Relaxed structures from a DFT study of atomic O adsorbed on Ru(10-15) precovered with 8.9 O per nm²

They can include metastable forms and reference structures, such as a clean host or a free molecule. Learned potentials proposed many of the starting structures, and made any amorphous part.

A slab (O13Ru80), relaxed in rev-vdW-DF2 with the first 40 atoms held:
93
Lattice="12.5651 0 0 -1.1695 10.7792 0 0 0 22.5" pbc="T T F"
Ru 6.883 0.747 6
Ru 6.591 3.442 6
Ru 6.299 6.136 6
Ru 6.006 8.831 6
Ru 0.308 0.034 6.134
Ru 0.016 2.728 6.134
Ru -0.276 5.423 6.134
Ru -0.569 8.118 6.134
Ru 4.544 1.856 6.804
Ru 4.252 4.551 6.804
Ru 3.96 7.246 6.804
Ru 3.667 9.941 6.804
Ru 10.535 1.143 6.937
Ru 10.242 3.838 6.937
Ru 9.95 6.533 6.937
Ru 9.657 9.227 6.937
Ru 2.498 0.271 7.607
Ru 2.205 2.966 7.607
Ru 1.913 5.661 7.607
Ru 1.621 8.355 7.607
Ru 8.196 2.252 7.741
Ru 7.903 4.947 7.741
Ru 7.611 7.642 7.741
Ru 7.318 10.337 7.741
Ru 0.159 1.381 8.411
Ru -0.134 4.075 8.411
Ru -0.426 6.77 8.411
Ru -0.718 9.465 8.411
Ru 6.149 0.667 8.544
Ru 5.857 3.362 8.544
Ru 5.564 6.057 8.544
Ru 5.272 8.752 8.544
Ru 10.385 2.49 9.214
Ru 10.092 5.185 9.214
Ru 9.8 7.88 9.214
Ru 9.508 10.574 9.214
Ru 3.81 1.777 9.348
Ru 3.518 4.471 9.348
Ru 3.225 7.166 9.348
Ru 2.933 9.861 9.348
Ru 8.366 0.907 10.018
Ru 8.06 3.6 10.004
Ru 7.781 6.31 10.017
Ru 7.437 8.987 9.979
Ru 1.777 0.161 10.144
Ru 1.453 2.901 10.116
Ru 1.186 5.55 10.141
Ru 0.875 8.289 10.112
Ru 5.962 2.013 10.797
Ru 5.679 4.704 10.79
Ru 5.378 7.414 10.819
Ru 5.097 10.083 10.81
Ru 11.661 3.993 10.892
Ru 11.126 9.39 10.881
Ru 11.953 1.3 10.961
Ru 11.37 6.696 10.957
Ru 3.96 0.43 11.619
Ru 3.702 3.136 11.639
Ru 3.374 5.801 11.617
Ru 9.103 7.796 11.745
Ru 3.096 8.518 11.661
Ru 8.807 10.517 11.738
Ru 9.641 2.386 11.83
Ru 9.337 5.139 11.808
Ru 1.582 1.485 12.345
Ru 1.01 6.888 12.341
Ru 7.573 0.927 12.468
Ru 1.185 4.294 12.471
Ru 7.012 6.113 12.469
Ru 6.672 8.906 12.503
Ru 0.633 9.674 12.483
Ru 7.414 3.533 12.606
Ru 12.149 0.061 13.209
O 2.484 2.96 13.238
Ru 11.54 5.425 13.201
Ru 11.273 7.938 13.249
O 8.519 9.116 13.155
Ru 11.823 2.574 13.252
O 1.932 8.347 13.294
Ru 5.329 1.948 13.365
Ru 5.041 4.632 13.366
Ru 4.828 7.305 13.37
Ru 4.528 10.07 13.369
O 8.626 2.218 13.588
O 8.32 5.077 13.581
O 0.127 4.108 14.195
O -0.451 9.498 14.19
O 11.705 1.26 14.627
O 11.131 6.655 14.628
O 5.322 0.584 14.711
O 4.869 3.258 14.678
O 4.729 5.964 14.711
O 4.657 8.688 14.681

A slab (O13Ru80), relaxed in rev-vdW-DF2 with the first 40 atoms held:
93
Lattice="12.5651 0 0 -1.1695 10.7792 0 0 0 22.5" pbc="T T F"
Ru 6.883 0.747 6
Ru 6.591 3.442 6
Ru 6.299 6.136 6
Ru 6.006 8.831 6
Ru 0.308 0.034 6.134
Ru 0.016 2.728 6.134
Ru -0.276 5.423 6.134
Ru -0.569 8.118 6.134
Ru 4.544 1.856 6.804
Ru 4.252 4.551 6.804
Ru 3.96 7.246 6.804
Ru 3.667 9.941 6.804
Ru 10.535 1.143 6.937
Ru 10.242 3.838 6.937
Ru 9.95 6.533 6.937
Ru 9.657 9.227 6.937
Ru 2.498 0.271 7.607
Ru 2.205 2.966 7.607
Ru 1.913 5.661 7.607
Ru 1.621 8.355 7.607
Ru 8.196 2.252 7.741
Ru 7.903 4.947 7.741
Ru 7.611 7.642 7.741
Ru 7.318 10.337 7.741
Ru 0.159 1.381 8.411
Ru -0.134 4.075 8.411
Ru -0.426 6.77 8.411
Ru -0.718 9.465 8.411
Ru 6.149 0.667 8.544
Ru 5.857 3.362 8.544
Ru 5.564 6.057 8.544
Ru 5.272 8.752 8.544
Ru 10.385 2.49 9.214
Ru 10.092 5.185 9.214
Ru 9.8 7.88 9.214
Ru 9.508 10.574 9.214
Ru 3.81 1.777 9.348
Ru 3.518 4.471 9.348
Ru 3.225 7.166 9.348
Ru 2.933 9.861 9.348
Ru 8.344 0.911 9.997
Ru 8.052 3.597 9.998
Ru 7.76 6.29 9.998
Ru 7.462 8.989 10.003
Ru 1.784 0.189 10.14
Ru 1.489 2.889 10.126
Ru 1.198 5.589 10.139
Ru 0.882 8.276 10.109
Ru 5.975 2.012 10.804
Ru 5.681 4.706 10.804
Ru 5.383 7.404 10.814
Ru 5.092 10.094 10.815
Ru 11.972 1.303 10.923
Ru 11.682 3.99 10.922
Ru 11.387 6.685 10.936
Ru 11.093 9.387 10.937
Ru 3.942 0.453 11.603
Ru 3.631 3.121 11.61
Ru 3.363 5.793 11.602
Ru 3.115 8.518 11.613
Ru 9.7 2.418 11.837
Ru 9.396 5.107 11.83
Ru 9.094 7.797 11.825
Ru 8.813 10.503 11.824
Ru 1.686 1.533 12.343
Ru 1.391 4.254 12.343
Ru 1.053 6.893 12.42
Ru 0.752 9.662 12.42
Ru 7.512 0.819 12.497
Ru 7.212 3.509 12.5
Ru 6.921 6.2 12.497
Ru 6.619 8.899 12.514
O 9.328 1.014 13.242
Ru 11.974 2.664 13.159
O 9.028 3.707 13.242
Ru 11.647 5.346 13.165
O 8.732 6.396 13.242
Ru 11.328 8.046 13.191
O 8.438 9.095 13.228
Ru 11.059 10.75 13.164
O 2.041 8.402 13.259
Ru 5.314 1.948 13.36
Ru 5.021 4.625 13.361
Ru 4.778 7.296 13.367
Ru 4.48 10.069 13.368
O 0.677 1.435 14.068
O 0.387 4.134 14.07
O -0.029 6.798 14.144
O -0.326 9.524 14.145
O 5.362 0.598 14.724
O 4.997 3.268 14.707
O 4.774 5.957 14.723
O 4.562 8.676 14.677

A slab (O13Ru80), relaxed in rev-vdW-DF2 with the first 40 atoms held:
93
Lattice="12.5651 0 0 -1.1695 10.7792 0 0 0 22.5" pbc="T T F"
Ru 6.883 0.747 6
Ru 6.591 3.442 6
Ru 6.299 6.136 6
Ru 6.006 8.831 6
Ru 0.308 0.034 6.134
Ru 0.016 2.728 6.134
Ru -0.276 5.423 6.134
Ru -0.569 8.118 6.134
Ru 4.544 1.856 6.804
Ru 4.252 4.551 6.804
Ru 3.96 7.246 6.804
Ru 3.667 9.941 6.804
Ru 10.535 1.143 6.937
Ru 10.242 3.838 6.937
Ru 9.95 6.533 6.937
Ru 9.657 9.227 6.937
Ru 2.498 0.271 7.607
Ru 2.205 2.966 7.607
Ru 1.913 5.661 7.607
Ru 1.621 8.355 7.607
Ru 8.196 2.252 7.741
Ru 7.903 4.947 7.741
Ru 7.611 7.642 7.741
Ru 7.318 10.337 7.741
Ru 0.159 1.381 8.411
Ru -0.134 4.075 8.411
Ru -0.426 6.77 8.411
Ru -0.718 9.465 8.411
Ru 6.149 0.667 8.544
Ru 5.857 3.362 8.544
Ru 5.564 6.057 8.544
Ru 5.272 8.752 8.544
Ru 10.385 2.49 9.214
Ru 10.092 5.185 9.214
Ru 9.8 7.88 9.214
Ru 9.508 10.574 9.214
Ru 3.81 1.777 9.348
Ru 3.518 4.471 9.348
Ru 3.225 7.166 9.348
Ru 2.933 9.861 9.348
Ru 8.349 0.904 10.016
Ru 8.051 3.61 9.994
Ru 7.763 6.292 10.001
Ru 7.466 8.981 9.993
Ru 1.749 0.183 10.093
Ru 1.474 2.902 10.109
Ru 1.196 5.578 10.131
Ru 0.903 8.292 10.143
Ru 5.968 2.014 10.808
Ru 5.688 4.708 10.8
Ru 5.384 7.4 10.807
Ru 5.086 10.095 10.81
Ru 11.687 3.98 10.939
Ru 11.397 6.68 10.932
Ru 11.094 9.383 10.941
Ru 11.965 1.302 10.963
Ru 3.983 0.438 11.617
Ru 3.649 3.146 11.592
Ru 3.342 5.822 11.601
Ru 3.07 8.488 11.598
Ru 9.68 2.412 11.813
Ru 9.412 5.116 11.84
Ru 9.113 7.795 11.834
Ru 8.796 10.491 11.819
Ru 1.62 1.568 12.311
Ru 1.431 4.206 12.335
Ru 1.108 6.949 12.347
Ru 0.772 9.627 12.413
Ru 7.444 0.809 12.517
Ru 7.216 3.514 12.498
Ru 6.912 6.202 12.507
Ru 6.625 8.891 12.496
O 9.229 1 13.188
O 9.038 3.703 13.23
Ru 11.703 5.375 13.168
O 8.728 6.398 13.243
Ru 11.381 8.013 13.171
O 8.441 9.091 13.233
O 2.874 0.394 13.28
Ru 11.951 2.61 13.267
Ru 11.009 10.771 13.28
Ru 5.338 1.991 13.366
Ru 5.013 4.641 13.357
Ru 4.726 7.318 13.363
Ru 4.472 9.98 13.368
O 0.406 4.069 14.036
O 0.142 6.827 14.092
O -0.33 9.536 14.117
O 11.334 1.251 14.397
O 5.429 0.588 14.669
O 5.054 3.292 14.727
O 4.705 5.958 14.707
O 4.487 8.647 14.729

A slab (O13Ru80), relaxed in rev-vdW-DF2 with the first 40 atoms held:
93
Lattice="12.5651 0 0 -1.1695 10.7792 0 0 0 22.5" pbc="T T F"
Ru 6.883 0.747 6
Ru 6.591 3.442 6
Ru 6.299 6.136 6
Ru 6.006 8.831 6
Ru 0.308 0.034 6.134
Ru 0.016 2.728 6.134
Ru -0.276 5.423 6.134
Ru -0.569 8.118 6.134
Ru 4.544 1.856 6.804
Ru 4.252 4.551 6.804
Ru 3.96 7.246 6.804
Ru 3.667 9.941 6.804
Ru 10.535 1.143 6.937
Ru 10.242 3.838 6.937
Ru 9.95 6.533 6.937
Ru 9.657 9.227 6.937
Ru 2.498 0.271 7.607
Ru 2.205 2.966 7.607
Ru 1.913 5.661 7.607
Ru 1.621 8.355 7.607
Ru 8.196 2.252 7.741
Ru 7.903 4.947 7.741
Ru 7.611 7.642 7.741
Ru 7.318 10.337 7.741
Ru 0.159 1.381 8.411
Ru -0.134 4.075 8.411
Ru -0.426 6.77 8.411
Ru -0.718 9.465 8.411
Ru 6.149 0.667 8.544
Ru 5.857 3.362 8.544
Ru 5.564 6.057 8.544
Ru 5.272 8.752 8.544
Ru 10.385 2.49 9.214
Ru 10.092 5.185 9.214
Ru 9.8 7.88 9.214
Ru 9.508 10.574 9.214
Ru 3.81 1.777 9.348
Ru 3.518 4.471 9.348
Ru 3.225 7.166 9.348
Ru 2.933 9.861 9.348
Ru 8.363 0.904 10.017
Ru 8.069 3.597 10.025
Ru 7.774 6.31 10.012
Ru 7.434 8.99 9.98
Ru 1.447 2.886 10.1
Ru 0.87 8.278 10.121
Ru 1.776 0.181 10.153
Ru 1.179 5.572 10.15
Ru 5.965 2.012 10.794
Ru 5.676 4.703 10.791
Ru 5.381 7.414 10.812
Ru 5.09 10.08 10.816
Ru 11.956 1.282 10.932
Ru 11.664 4 10.925
Ru 11.137 9.374 10.905
Ru 11.361 6.712 10.973
Ru 3.963 0.436 11.616
Ru 3.706 3.13 11.642
Ru 3.382 5.808 11.609
Ru 9.095 7.792 11.73
Ru 3.098 8.507 11.654
Ru 8.806 10.517 11.73
Ru 9.634 2.373 11.827
Ru 9.319 5.127 11.79
Ru 1.556 1.51 12.351
Ru 1.223 4.285 12.382
Ru 0.961 6.799 12.408
Ru 0.699 9.691 12.429
Ru 7.571 0.923 12.469
Ru 7.008 6.109 12.467
Ru 6.668 8.901 12.505
Ru 7.407 3.525 12.615
O 8.524 9.109 13.143
Ru 12.155 0.096 13.191
Ru 11.809 2.618 13.28
O 2.443 3.009 13.252
Ru 11.559 5.227 13.253
Ru 11.223 7.91 13.338
O 1.905 8.308 13.264
Ru 5.323 1.944 13.364
Ru 5.037 4.626 13.364
Ru 4.82 7.303 13.364
Ru 4.524 10.064 13.37
O 8.622 2.214 13.59
O 8.307 5.073 13.576
O -0.469 9.436 14.076
O 10.658 6.588 14.418
O 11.627 1.163 14.609
O 11.345 3.932 14.599
O 5.313 0.579 14.709
O 4.859 3.251 14.678
O 4.709 5.958 14.702
O 4.641 8.679 14.681

A slab (O13Ru80), relaxed in rev-vdW-DF2 with the first 40 atoms held:
93
Lattice="12.5651 0 0 -1.1695 10.7792 0 0 0 22.5" pbc="T T F"
Ru 6.883 0.747 6
Ru 6.591 3.442 6
Ru 6.299 6.136 6
Ru 6.006 8.831 6
Ru 0.308 0.034 6.134
Ru 0.016 2.728 6.134
Ru -0.276 5.423 6.134
Ru -0.569 8.118 6.134
Ru 4.544 1.856 6.804
Ru 4.252 4.551 6.804
Ru 3.96 7.246 6.804
Ru 3.667 9.941 6.804
Ru 10.535 1.143 6.937
Ru 10.242 3.838 6.937
Ru 9.95 6.533 6.937
Ru 9.657 9.227 6.937
Ru 2.498 0.271 7.607
Ru 2.205 2.966 7.607
Ru 1.913 5.661 7.607
Ru 1.621 8.355 7.607
Ru 8.196 2.252 7.741
Ru 7.903 4.947 7.741
Ru 7.611 7.642 7.741
Ru 7.318 10.337 7.741
Ru 0.159 1.381 8.411
Ru -0.134 4.075 8.411
Ru -0.426 6.77 8.411
Ru -0.718 9.465 8.411
Ru 6.149 0.667 8.544
Ru 5.857 3.362 8.544
Ru 5.564 6.057 8.544
Ru 5.272 8.752 8.544
Ru 10.385 2.49 9.214
Ru 10.092 5.185 9.214
Ru 9.8 7.88 9.214
Ru 9.508 10.574 9.214
Ru 3.81 1.777 9.348
Ru 3.518 4.471 9.348
Ru 3.225 7.166 9.348
Ru 2.933 9.861 9.348
Ru 8.359 0.907 10.01
Ru 8.055 3.603 10
Ru 7.778 6.306 10.015
Ru 7.451 8.984 10.005
Ru 1.766 0.186 10.14
Ru 1.453 2.892 10.124
Ru 1.188 5.568 10.147
Ru 0.868 8.272 10.098
Ru 5.963 2.014 10.79
Ru 5.673 4.704 10.792
Ru 5.38 7.412 10.814
Ru 5.093 10.082 10.809
Ru 11.669 3.977 10.916
Ru 11.373 6.681 10.926
Ru 11.127 9.403 10.914
Ru 11.936 1.31 10.969
Ru 3.965 0.436 11.609
Ru 3.703 3.126 11.632
Ru 3.376 5.805 11.614
Ru 3.103 8.51 11.657
Ru 8.79 10.512 11.731
Ru 9.632 2.378 11.815
Ru 9.342 5.137 11.803
Ru 9.102 7.778 11.752
Ru 0.992 6.917 12.342
Ru 1.541 1.394 12.395
Ru 1.243 4.31 12.423
Ru 0.689 9.648 12.366
Ru 7.566 0.928 12.462
Ru 7.011 6.11 12.469
Ru 6.638 8.901 12.515
Ru 7.405 3.537 12.603
O 8.459 9.106 13.127
O 2.455 2.92 13.201
Ru 11.557 5.466 13.185
Ru 11.779 2.547 13.342
Ru 11.294 8.008 13.285
O 1.904 8.393 13.311
Ru 11.032 10.629 13.253
Ru 5.32 1.946 13.36
Ru 5.038 4.623 13.367
Ru 4.815 7.291 13.364
Ru 4.511 10.073 13.362
O 8.607 2.222 13.576
O 8.32 5.074 13.578
O 0.116 4.044 14.095
O 11.231 1.17 14.382
O 11.159 6.577 14.623
O 10.918 9.339 14.621
O 5.29 0.579 14.706
O 4.844 3.25 14.675
O 4.71 5.956 14.709
O 4.673 8.685 14.669

A slab (O12Ru80), relaxed in rev-vdW-DF2 with the first 40 atoms held:
92
Lattice="12.5651 0 0 -1.1695 10.7792 0 0 0 22.5" pbc="T T F"
Ru 6.883 0.747 6
Ru 6.591 3.442 6
Ru 6.299 6.136 6
Ru 6.006 8.831 6
Ru 0.308 0.034 6.134
Ru 0.016 2.728 6.134
Ru -0.276 5.423 6.134
Ru -0.569 8.118 6.134
Ru 4.544 1.856 6.804
Ru 4.252 4.551 6.804
Ru 3.96 7.246 6.804
Ru 3.667 9.941 6.804
Ru 10.535 1.143 6.937
Ru 10.242 3.838 6.937
Ru 9.95 6.533 6.937
Ru 9.657 9.227 6.937
Ru 2.498 0.271 7.607
Ru 2.205 2.966 7.607
Ru 1.913 5.661 7.607
Ru 1.621 8.355 7.607
Ru 8.196 2.252 7.741
Ru 7.903 4.947 7.741
Ru 7.611 7.642 7.741
Ru 7.318 10.337 7.741
Ru 0.159 1.381 8.411
Ru -0.134 4.075 8.411
Ru -0.426 6.77 8.411
Ru -0.718 9.465 8.411
Ru 6.149 0.667 8.544
Ru 5.857 3.362 8.544
Ru 5.564 6.057 8.544
Ru 5.272 8.752 8.544
Ru 10.385 2.49 9.214
Ru 10.092 5.185 9.214
Ru 9.8 7.88 9.214
Ru 9.508 10.574 9.214
Ru 3.81 1.777 9.348
Ru 3.518 4.471 9.348
Ru 3.225 7.166 9.348
Ru 2.933 9.861 9.348
Ru 8.346 0.912 10
Ru 8.053 3.595 9.998
Ru 7.764 6.292 10.009
Ru 7.46 8.993 10.001
Ru 1.787 0.182 10.147
Ru 1.488 2.893 10.133
Ru 1.193 5.573 10.109
Ru 0.877 8.281 10.096
Ru 5.972 2.013 10.805
Ru 5.68 4.704 10.807
Ru 5.381 7.407 10.816
Ru 5.089 10.092 10.816
Ru 11.98 1.307 10.93
Ru 11.681 4.001 10.922
Ru 11.393 6.681 10.933
Ru 11.094 9.386 10.939
Ru 3.941 0.447 11.608
Ru 3.63 3.121 11.612
Ru 3.371 5.787 11.591
Ru 3.113 8.519 11.622
Ru 9.707 2.418 11.836
Ru 9.382 5.118 11.817
Ru 9.079 7.786 11.81
Ru 8.816 10.509 11.824
Ru 1.365 4.291 12.345
Ru 1.024 6.884 12.324
Ru 1.683 1.53 12.355
Ru 0.734 9.634 12.425
Ru 7.51 0.821 12.496
Ru 7.219 3.507 12.502
Ru 6.919 6.201 12.501
Ru 6.624 8.903 12.514
Ru 11.651 5.429 13.139
Ru 12.239 0.011 13.168
O 9.328 1.017 13.241
Ru 12.003 2.647 13.171
O 9.05 3.717 13.232
O 8.732 6.4 13.248
Ru 11.318 7.959 13.157
O 8.458 9.094 13.219
O 1.982 8.318 13.261
Ru 5.314 1.949 13.36
Ru 5.024 4.623 13.362
Ru 4.776 7.301 13.368
Ru 4.478 10.068 13.371
O 0.732 1.44 14.112
O 0.337 4.235 14.072
O -0.387 9.416 14.12
O 5.364 0.599 14.725
O 5.012 3.271 14.711
O 4.761 5.957 14.719
O 4.529 8.674 14.68
